Relaxed structures: amorphous Hf0.6Ba0.4O1.6 on 4H-SiC

The learned potential PET-MAD made the insulator by melting and quenching. DFT then relaxed each cell, the stacks only partly.

A periodic stack with two interfaces, and hydrogen caps where the channel is cut (Ba14C120H24Hf21O68Si120), relaxed in r2SCAN:
367
Lattice="9.2284 5.328 0 -9.2284 5.328 0 0 0 47.0624" pbc="T T T"
Si -6.132 5.307 0.011
Si -1.582 7.988 0.037
Si 0.015 10.571 -0.005
Si 1.558 8 0.436
C 1.564 4.432 0.525
C -1.519 4.453 0.533
C -0.022 1.726 0.599
C -3.07 1.773 0.601
C -4.601 4.433 0.645
C 4.627 4.434 0.585
C -6.153 7.087 0.618
C -0.001 7.099 0.593
C 3.104 7.107 0.637
C -1.552 9.756 0.638
C -7.66 4.443 0.705
C -3.091 7.101 0.657
Si -3.067 1.778 2.49
Si -0.011 1.767 2.481
Si -4.605 4.44 2.512
Si -1.53 4.437 2.457
Si 1.542 4.431 2.457
Si 4.615 4.432 2.489
Si 7.678 4.445 2.512
Si -6.148 7.103 2.497
Si -3.086 7.105 2.517
Si -0.009 7.095 2.545
Si -7.683 4.452 2.58
Si 3.09 7.1 2.56
C -1.538 0.888 3.142
C 1.538 0.888 3.142
C -6.152 3.552 3.142
C -3.076 3.552 3.142
C 0 3.552 3.142
C 3.076 3.552 3.142
C 6.152 3.552 3.142
C -4.614 6.216 3.142
C -1.538 6.216 3.142
C 1.538 6.216 3.142
C 4.614 6.216 3.142
C 0 8.88 3.142
Si -1.538 0.888 5.036
Si 1.538 0.888 5.036
Si -6.152 3.552 5.036
Si -3.076 3.552 5.036
Si 0 3.552 5.036
Si 3.076 3.552 5.036
Si 6.152 3.552 5.036
Si -4.614 6.216 5.036
Si -1.538 6.216 5.036
Si 1.538 6.216 5.036
Si 4.614 6.216 5.036
Si 0 8.88 5.036
C -3.076 1.776 5.666
C 0 1.776 5.666
C 3.076 1.776 5.666
C -7.69 4.44 5.666
C -4.614 4.44 5.666
C -1.538 4.44 5.666
C 1.538 4.44 5.666
C 4.614 4.44 5.666
C 7.69 4.44 5.666
C -3.076 7.104 5.666
C 0 7.104 5.666
C 3.076 7.104 5.666
Si -3.076 1.776 7.554
Si 0 1.776 7.554
Si 3.076 1.776 7.554
Si -7.69 4.44 7.554
Si -4.614 4.44 7.554
Si -1.538 4.44 7.554
Si 1.538 4.44 7.554
Si 4.614 4.44 7.554
Si 7.69 4.44 7.554
Si -3.076 7.104 7.554
Si 0 7.104 7.554
Si 3.076 7.104 7.554
C 0 0 8.178
C -4.614 2.664 8.178
C -1.538 2.664 8.178
C 1.538 2.664 8.178
C 4.614 2.664 8.178
C -6.152 5.328 8.178
C -3.076 5.328 8.178
C 0 5.328 8.178
C 3.076 5.328 8.178
C 6.152 5.328 8.178
C -1.538 7.992 8.178
C 1.538 7.992 8.178
Si 0 0 10.071
Si -4.614 2.664 10.071
Si -1.538 2.664 10.071
Si 1.538 2.664 10.071
Si 4.614 2.664 10.071
Si -6.152 5.328 10.071
Si -3.076 5.328 10.071
Si 0 5.328 10.071
Si 3.076 5.328 10.071
Si 6.152 5.328 10.071
Si -1.538 7.992 10.071
Si 1.538 7.992 10.071
C -3.076 1.776 10.702
C 0 1.776 10.702
C 3.076 1.776 10.702
C -7.69 4.44 10.702
C -4.614 4.44 10.702
C -1.538 4.44 10.702
C 1.538 4.44 10.702
C 4.614 4.44 10.702
C 7.69 4.44 10.702
C -3.076 7.104 10.702
C 0 7.104 10.702
C 3.076 7.104 10.702
H -3.076 1.776 11.772
H 0 1.776 11.772
H 3.076 1.776 11.772
H -7.69 4.44 11.772
H -4.614 4.44 11.772
H -1.538 4.44 11.772
H 1.538 4.44 11.772
H 4.614 4.44 11.772
H 7.69 4.44 11.772
H -3.076 7.104 11.772
H 0 7.104 11.772
H 3.076 7.104 11.772
H -3.076 1.776 15.632
H 0 1.776 15.632
H 3.076 1.776 15.632
H -7.69 4.44 15.632
H -4.614 4.44 15.632
H -1.538 4.44 15.632
H 1.538 4.44 15.632
H 4.614 4.44 15.632
H 7.69 4.44 15.632
H -3.076 7.104 15.632
H 0 7.104 15.632
H 3.076 7.104 15.632
C -3.076 1.776 16.702
C 0 1.776 16.702
C 3.076 1.776 16.702
C -7.69 4.44 16.702
C -4.614 4.44 16.702
C -1.538 4.44 16.702
C 1.538 4.44 16.702
C 4.614 4.44 16.702
C 7.69 4.44 16.702
C -3.076 7.104 16.702
C 0 7.104 16.702
C 3.076 7.104 16.702
Si 0 0 17.333
Si -4.614 2.664 17.333
Si -1.538 2.664 17.333
Si 1.538 2.664 17.333
Si 4.614 2.664 17.333
Si -6.152 5.328 17.333
Si -3.076 5.328 17.333
Si 0 5.328 17.333
Si 3.076 5.328 17.333
Si 6.152 5.328 17.333
Si -1.538 7.992 17.333
Si 1.538 7.992 17.333
C 0 0 19.227
C -4.614 2.664 19.227
C -1.538 2.664 19.227
C 1.538 2.664 19.227
C 4.614 2.664 19.227
C -6.152 5.328 19.227
C -3.076 5.328 19.227
C 0 5.328 19.227
C 3.076 5.328 19.227
C 6.152 5.328 19.227
C -1.538 7.992 19.227
C 1.538 7.992 19.227
Si -3.076 1.776 19.85
Si 0 1.776 19.85
Si 3.076 1.776 19.85
Si -7.69 4.44 19.85
Si -4.614 4.44 19.85
Si -1.538 4.44 19.85
Si 1.538 4.44 19.85
Si 4.614 4.44 19.85
Si 7.69 4.44 19.85
Si -3.076 7.104 19.85
Si 0 7.104 19.85
Si 3.076 7.104 19.85
C -3.076 1.776 21.738
C 0 1.776 21.738
C 3.076 1.776 21.738
C -7.69 4.44 21.738
C -4.614 4.44 21.738
C -1.538 4.44 21.738
C 1.538 4.44 21.738
C 4.614 4.44 21.738
C 7.69 4.44 21.738
C -3.076 7.104 21.738
C 0 7.104 21.738
C 3.076 7.104 21.738
Si -1.538 0.888 22.369
Si 1.538 0.888 22.369
Si -6.152 3.552 22.369
Si -3.076 3.552 22.369
Si 0 3.552 22.369
Si 3.076 3.552 22.369
Si 6.152 3.552 22.369
Si -4.614 6.216 22.369
Si -1.538 6.216 22.369
Si 1.538 6.216 22.369
Si 4.614 6.216 22.369
Si 0 8.88 22.369
C -1.538 0.888 24.262
C 1.538 0.888 24.262
C -6.152 3.552 24.262
C -3.076 3.552 24.262
C 0 3.552 24.262
C 3.076 3.552 24.262
C 6.152 3.552 24.262
C -4.614 6.216 24.262
C -1.538 6.216 24.262
C 1.538 6.216 24.262
C 4.614 6.216 24.262
C 0 8.88 24.262
Si 0.012 1.773 24.88
Si -7.69 4.439 24.916
Si -4.618 4.441 24.892
Si -1.538 4.444 24.868
Si 1.535 4.438 24.903
Si 4.616 4.439 24.891
Si 7.688 4.442 24.889
Si -6.145 7.105 24.899
Si -3.081 7.098 24.925
Si -0.008 7.106 24.894
Si 3.065 7.107 24.889
Si 6.15 7.102 24.887
C -1.539 4.444 26.726
C -3.081 1.784 26.794
C 0.033 1.77 26.755
C -4.631 4.434 26.778
C 1.525 4.443 26.806
C 4.618 4.455 26.776
C 7.68 4.456 26.773
C -6.13 7.11 26.784
C -0.041 7.112 26.781
C 3.034 7.112 26.78
C 1.533 9.769 26.837
C -3.095 7.089 26.875
Si -1.485 2.673 27.299
Si -0.011 0.015 27.423
Si 1.567 2.655 27.425
Si -6.145 5.34 27.431
Si -3.076 5.264 27.437
Si -0.031 5.326 27.388
Si 3.065 5.341 27.393
Si 6.154 5.332 27.402
Si -1.57 8.029 27.424
Si 1.483 7.98 27.442
Si 4.565 7.984 27.361
Si 4.603 2.703 27.458
O -1.395 2.714 28.926
O 1.707 2.583 29.042
O -0.146 5.39 29.035
O 3.17 5.383 29.006
O 4.558 7.952 29.03
O 4.534 2.88 29.12
O -3.044 4.938 29.052
O 6.167 5.28 29.095
O -6.079 5.408 29.079
O 9.083 5.364 29.05
O 1.299 7.887 29.08
O -1.569 8.168 29.088
Hf -3.029 3.151 29.937
Hf -0.26 7.035 30.168
Hf 4.452 4.764 30.35
Hf -6.054 7.022 30.327
Hf 7.799 4.951 30.484
Ba 0.235 3.321 30.949
Ba 2.688 8.942 31.038
O -1.838 1.454 31.218
O 3.104 3.731 31.431
O -0.171 8.828 31.422
O 1.099 6.373 31.507
O 1.772 1.183 31.605
O 4.026 6.35 31.59
O -3.406 3.833 31.723
O 6.134 4.323 31.707
O -4.679 6.371 31.657
O -1.461 6.434 32.087
Hf 2.505 5.588 32.729
Hf -3.401 5.51 32.945
Hf -0.113 7.477 33.18
Ba -3.268 1.916 33.309
O 1.004 4.248 33.312
Ba 2.861 1.968 33.723
Hf 6.12 3.782 33.691
O 1.954 7.347 33.677
O 4.12 4.774 33.918
O -4.905 4.739 33.997
O -1.144 8.982 34.019
O -3.621 7.314 34.057
O -1.997 4.145 34.2
Hf -0.186 4.56 34.901
O -0.408 6.5 35.002
Ba -6.569 3.903 35.648
O 6.034 4.641 35.577
O 2.042 4.352 35.672
Hf 4.049 4.878 35.958
O -0.378 3.536 36.637
O 3.999 6.758 36.553
O 1.334 1.101 36.746
Ba -1.477 8.389 36.821
O 3.862 3.153 37.115
Ba -3.003 3.218 37.184
Hf 1.602 3.165 37.26
O -4.865 5.053 37.738
O 0.954 9 37.784
Hf -4.881 6.88 38.41
O 1.434 4.719 38.467
Hf -8.31 5.491 38.572
Ba 2.383 6.9 38.614
O -2.973 7.379 38.743
O 2.245 1.975 38.929
O 8.254 5.82 39.103
O -2.532 2.947 39.686
O 4.713 6.431 39.9
Ba -0.389 4.321 40.119
O -7.352 5.178 40.333
Hf 6.725 6.428 40.383
O -4.792 6.683 40.453
O 6.03 4.274 40.738
Ba -4.978 3.836 40.893
Hf -2.939 7.534 40.924
Hf 2.255 1.788 41.082
O 2.813 3.847 41.13
O -1.431 6.355 41.171
Hf 4.251 5.099 41.41
O 0.404 2.355 41.51
O 6.255 6.755 42.355
O 3.422 6.657 42.57
O -6.464 6.71 42.946
O -3.5 7.268 42.932
O -4.338 4.557 43.034
O -1.34 9.192 43.037
O 4.771 4.561 43.281
Ba -0.364 1.062 43.71
Ba -1.873 4.569 43.667
Ba 2.089 4.043 43.843
Hf -4.939 6.064 44.119
Hf 4.808 6.513 44.077
Ba 0.607 8.047 44.144
Hf -2.889 8.807 44.118
O -1.587 2.643 45.338
O 0.126 5.503 45.284
O 1.421 2.435 45.418
O 6.17 5.314 45.352
O -3.292 5.471 45.431
O 3.312 5.613 45.389
O -4.596 7.914 45.377
O 4.63 7.955 45.418
O -6.153 5.213 45.462
O -1.641 7.936 45.473
O 0.157 10.163 45.513
Si 0.037 5.322 46.906
Si 1.512 2.59 47.003
Si -4.58 2.692 47.048
Si -1.533 2.651 46.953
Si -3.097 5.348 47.038
Si 3.123 5.349 47.003
Si 6.17 5.333 47.036
Si -4.626 7.968 47.033

A periodic stack with two interfaces, and hydrogen caps where the channel is cut (Ba14C120H24Hf21O68Si120), relaxed in r2SCAN:
367
Lattice="9.2284 5.328 0 -9.2284 5.328 0 0 0 48.5132" pbc="T T T"
Si -4.606 2.661 -0.002
Si 3.049 5.332 0.012
Si 0.05 5.27 0.106
Si 6.13 5.344 0.057
Si -1.533 7.971 0.428
C -0.01 1.732 0.594
C -3.069 1.781 0.649
C -7.692 4.449 0.573
C -4.615 4.443 0.572
C -1.529 4.436 0.646
C 4.596 4.441 0.618
C -6.136 7.091 0.563
C -3.086 7.08 0.608
C 0.027 7.09 0.632
C 3.068 7.112 0.624
C 1.566 4.402 0.66
C 7.66 4.428 0.67
Si -3.076 1.78 2.516
Si 0.005 1.765 2.478
Si -4.617 4.439 2.479
Si -1.539 4.431 2.52
Si 1.549 4.422 2.52
Si 4.6 4.439 2.503
Si -7.681 4.45 2.47
Si -6.154 7.101 2.458
Si -3.089 7.095 2.548
Si 3.078 7.11 2.504
Si 7.686 4.449 2.567
Si 0.014 7.1 2.563
C -1.538 0.888 3.142
C 1.538 0.888 3.142
C -6.152 3.552 3.142
C -3.076 3.552 3.142
C 0 3.552 3.142
C 3.076 3.552 3.142
C 6.152 3.552 3.142
C -4.614 6.216 3.142
C -1.538 6.216 3.142
C 1.538 6.216 3.142
C 4.614 6.216 3.142
C 0 8.88 3.142
Si -1.538 0.888 5.036
Si 1.538 0.888 5.036
Si -6.152 3.552 5.036
Si -3.076 3.552 5.036
Si 0 3.552 5.036
Si 3.076 3.552 5.036
Si 6.152 3.552 5.036
Si -4.614 6.216 5.036
Si -1.538 6.216 5.036
Si 1.538 6.216 5.036
Si 4.614 6.216 5.036
Si 0 8.88 5.036
C -3.076 1.776 5.666
C 0 1.776 5.666
C 3.076 1.776 5.666
C -7.69 4.44 5.666
C -4.614 4.44 5.666
C -1.538 4.44 5.666
C 1.538 4.44 5.666
C 4.614 4.44 5.666
C 7.69 4.44 5.666
C -3.076 7.104 5.666
C 0 7.104 5.666
C 3.076 7.104 5.666
Si -3.076 1.776 7.554
Si 0 1.776 7.554
Si 3.076 1.776 7.554
Si -7.69 4.44 7.554
Si -4.614 4.44 7.554
Si -1.538 4.44 7.554
Si 1.538 4.44 7.554
Si 4.614 4.44 7.554
Si 7.69 4.44 7.554
Si -3.076 7.104 7.554
Si 0 7.104 7.554
Si 3.076 7.104 7.554
C 0 0 8.178
C -4.614 2.664 8.178
C -1.538 2.664 8.178
C 1.538 2.664 8.178
C 4.614 2.664 8.178
C -6.152 5.328 8.178
C -3.076 5.328 8.178
C 0 5.328 8.178
C 3.076 5.328 8.178
C 6.152 5.328 8.178
C -1.538 7.992 8.178
C 1.538 7.992 8.178
Si 0 0 10.071
Si -4.614 2.664 10.071
Si -1.538 2.664 10.071
Si 1.538 2.664 10.071
Si 4.614 2.664 10.071
Si -6.152 5.328 10.071
Si -3.076 5.328 10.071
Si 0 5.328 10.071
Si 3.076 5.328 10.071
Si 6.152 5.328 10.071
Si -1.538 7.992 10.071
Si 1.538 7.992 10.071
C -3.076 1.776 10.702
C 0 1.776 10.702
C 3.076 1.776 10.702
C -7.69 4.44 10.702
C -4.614 4.44 10.702
C -1.538 4.44 10.702
C 1.538 4.44 10.702
C 4.614 4.44 10.702
C 7.69 4.44 10.702
C -3.076 7.104 10.702
C 0 7.104 10.702
C 3.076 7.104 10.702
H -3.076 1.776 11.772
H 0 1.776 11.772
H 3.076 1.776 11.772
H -7.69 4.44 11.772
H -4.614 4.44 11.772
H -1.538 4.44 11.772
H 1.538 4.44 11.772
H 4.614 4.44 11.772
H 7.69 4.44 11.772
H -3.076 7.104 11.772
H 0 7.104 11.772
H 3.076 7.104 11.772
H -3.076 1.776 15.632
H 0 1.776 15.632
H 3.076 1.776 15.632
H -7.69 4.44 15.632
H -4.614 4.44 15.632
H -1.538 4.44 15.632
H 1.538 4.44 15.632
H 4.614 4.44 15.632
H 7.69 4.44 15.632
H -3.076 7.104 15.632
H 0 7.104 15.632
H 3.076 7.104 15.632
C -3.076 1.776 16.702
C 0 1.776 16.702
C 3.076 1.776 16.702
C -7.69 4.44 16.702
C -4.614 4.44 16.702
C -1.538 4.44 16.702
C 1.538 4.44 16.702
C 4.614 4.44 16.702
C 7.69 4.44 16.702
C -3.076 7.104 16.702
C 0 7.104 16.702
C 3.076 7.104 16.702
Si 0 0 17.333
Si -4.614 2.664 17.333
Si -1.538 2.664 17.333
Si 1.538 2.664 17.333
Si 4.614 2.664 17.333
Si -6.152 5.328 17.333
Si -3.076 5.328 17.333
Si 0 5.328 17.333
Si 3.076 5.328 17.333
Si 6.152 5.328 17.333
Si -1.538 7.992 17.333
Si 1.538 7.992 17.333
C 0 0 19.227
C -4.614 2.664 19.227
C -1.538 2.664 19.227
C 1.538 2.664 19.227
C 4.614 2.664 19.227
C -6.152 5.328 19.227
C -3.076 5.328 19.227
C 0 5.328 19.227
C 3.076 5.328 19.227
C 6.152 5.328 19.227
C -1.538 7.992 19.227
C 1.538 7.992 19.227
Si -3.076 1.776 19.85
Si 0 1.776 19.85
Si 3.076 1.776 19.85
Si -7.69 4.44 19.85
Si -4.614 4.44 19.85
Si -1.538 4.44 19.85
Si 1.538 4.44 19.85
Si 4.614 4.44 19.85
Si 7.69 4.44 19.85
Si -3.076 7.104 19.85
Si 0 7.104 19.85
Si 3.076 7.104 19.85
C -3.076 1.776 21.738
C 0 1.776 21.738
C 3.076 1.776 21.738
C -7.69 4.44 21.738
C -4.614 4.44 21.738
C -1.538 4.44 21.738
C 1.538 4.44 21.738
C 4.614 4.44 21.738
C 7.69 4.44 21.738
C -3.076 7.104 21.738
C 0 7.104 21.738
C 3.076 7.104 21.738
Si -1.538 0.888 22.369
Si 1.538 0.888 22.369
Si -6.152 3.552 22.369
Si -3.076 3.552 22.369
Si 0 3.552 22.369
Si 3.076 3.552 22.369
Si 6.152 3.552 22.369
Si -4.614 6.216 22.369
Si -1.538 6.216 22.369
Si 1.538 6.216 22.369
Si 4.614 6.216 22.369
Si 0 8.88 22.369
C -1.538 0.888 24.262
C 1.538 0.888 24.262
C -6.152 3.552 24.262
C -3.076 3.552 24.262
C 0 3.552 24.262
C 3.076 3.552 24.262
C 6.152 3.552 24.262
C -4.614 6.216 24.262
C -1.538 6.216 24.262
C 1.538 6.216 24.262
C 4.614 6.216 24.262
C 0 8.88 24.262
Si 0.017 1.777 24.842
Si -1.533 4.453 24.846
Si 6.138 7.104 24.823
Si -4.624 4.441 24.899
Si 4.606 4.428 24.883
Si 1.55 4.455 24.928
Si -6.147 7.104 24.879
Si -3.08 7.1 24.896
Si -1.529 9.749 24.873
Si 1.53 9.771 24.938
Si 0.004 7.102 24.967
Si 3.064 7.113 24.955
C 0.012 1.798 26.737
C 3.075 1.784 26.72
C -1.544 4.454 26.739
C -3.083 7.101 26.744
C -4.611 4.438 26.759
C 4.607 4.423 26.821
C -7.724 4.479 26.836
C 1.569 4.462 26.805
C 6.139 7.097 26.809
C -1.525 9.746 26.781
C -0.01 7.104 26.895
C 3.078 7.123 26.856
Si -1.525 2.685 26.971
Si 6.161 5.284 27.077
Si 1.577 2.686 27.372
Si -3.086 5.341 27.393
Si -6.143 5.354 27.377
Si -4.619 7.932 27.416
Si -0.049 0.055 27.488
Si -4.636 2.708 27.492
Si 0.016 5.29 27.499
Si -1.596 7.963 27.51
Si 3.095 5.353 27.571
Si 1.537 8.04 27.562
O -0.383 0.305 29.04
O 1.548 2.525 28.971
O -5.996 5.434 28.982
O -2.933 5.364 28.977
O -4.677 7.783 29.026
O -4.448 2.786 29.097
O -0.073 5.019 29.067
O -1.839 8.06 29.107
O 3.252 5.309 29.159
O 1.593 8.178 29.168
Ba -0.791 2.758 30.31
Hf 2.893 1.861 30.378
Hf -5.437 4.002 30.528
Hf -3.125 6.778 30.459
Ba 1.381 6.065 30.846
Ba -0.188 9.323 30.951
O -6.798 5.424 31.283
O -3.944 5.017 31.355
O -4.701 7.646 31.502
O 1.685 2.963 31.612
Ba 4.972 5.84 31.626
O -1.616 7.015 31.645
O 3.399 7.8 31.649
O 7.499 5.652 32.221
O -1.054 2.999 32.829
O 0.785 5.292 33.237
Hf 0.918 3.389 33.431
Ba -5.741 6.087 33.559
Ba -1.85 5.565 33.75
Hf -1.362 1.292 33.888
O 0.699 1.122 33.998
O 5.894 6.669 34.331
O 2.32 2.909 34.788
O -4.264 4.317 34.878
O -3.846 7.117 35.237
O -0.393 3.195 35.36
Ba 4.264 4.266 35.664
O 3.416 6.764 35.72
Ba 1.331 8.064 35.738
Hf -4.23 2.499 35.773
O -0.754 0.457 36.009
Hf 1.041 1.684 36.035
O -6.568 5.769 36.234
O -0.076 6.201 36.161
Hf -4.128 5.66 36.467
Hf -0.416 4.511 36.907
O -2.405 4.843 36.965
O -2.935 1.85 37.13
O 1.439 3.415 37.358
O -5.082 3.821 37.402
O 5.916 4.285 37.605
Hf 7.327 5.567 37.733
O 0.874 1.034 38.204
Hf -6.488 5.09 38.19
O 1.482 8.824 38.222
O -4.788 6.294 38.348
O -0.603 3.984 38.916
Hf 0.927 2.754 39.231
Ba -3.139 3.501 39.174
O 6.925 6.492 39.496
O -1.02 9.569 39.468
Ba 5.071 3.124 39.688
Hf 0.799 8.92 40.082
O -6.798 4.915 40.27
O 2.506 2.486 40.502
O -0.062 1.921 40.912
O 0.944 7.198 40.903
Hf 7.766 5.582 41.007
O 6.238 4.486 41.741
Hf -7.374 6.297 41.75
O 0.331 10.143 41.799
O 3.455 5.807 41.855
O 0.259 4.612 42.035
O -2.355 1.699 42.315
Hf 1.561 6.09 42.428
Hf -0.651 3 42.669
Hf 5.175 5.874 42.781
O -6.109 5.908 43.192
O 0.754 1.917 43.447
O 1.337 7.64 43.837
O -1.817 3.846 44.115
O 4.622 7.254 44.207
O 1.838 5.109 44.314
O 5.125 4.699 44.415
Ba -4.627 4.368 44.774
Ba 2.937 2.871 44.927
Ba -8.101 4.942 44.936
O -0.892 6.424 45.1
Hf 1.068 6.513 45.452
Ba -2.279 8.593 45.577
Hf 4.631 6.131 45.844
Hf -1.384 4.536 45.881
O -6.155 5.27 46.731
O 1.474 2.603 46.834
O -2.958 5.319 46.83
O 1.472 7.939 46.844
O -4.414 8.045 46.827
O -1.548 2.817 46.894
O 6.118 5.392 46.933
O 3.029 5.454 46.85
O 4.644 7.879 46.88
O -0.317 10.327 46.875
O 0.196 5.219 46.993
Si -6.156 5.332 48.346
Si 1.529 2.618 48.416
Si 4.605 2.676 48.421
Si -0.036 10.608 48.429
Si -1.523 2.644 48.504
Si -3.066 5.296 48.492
Si 1.558 8.022 48.471
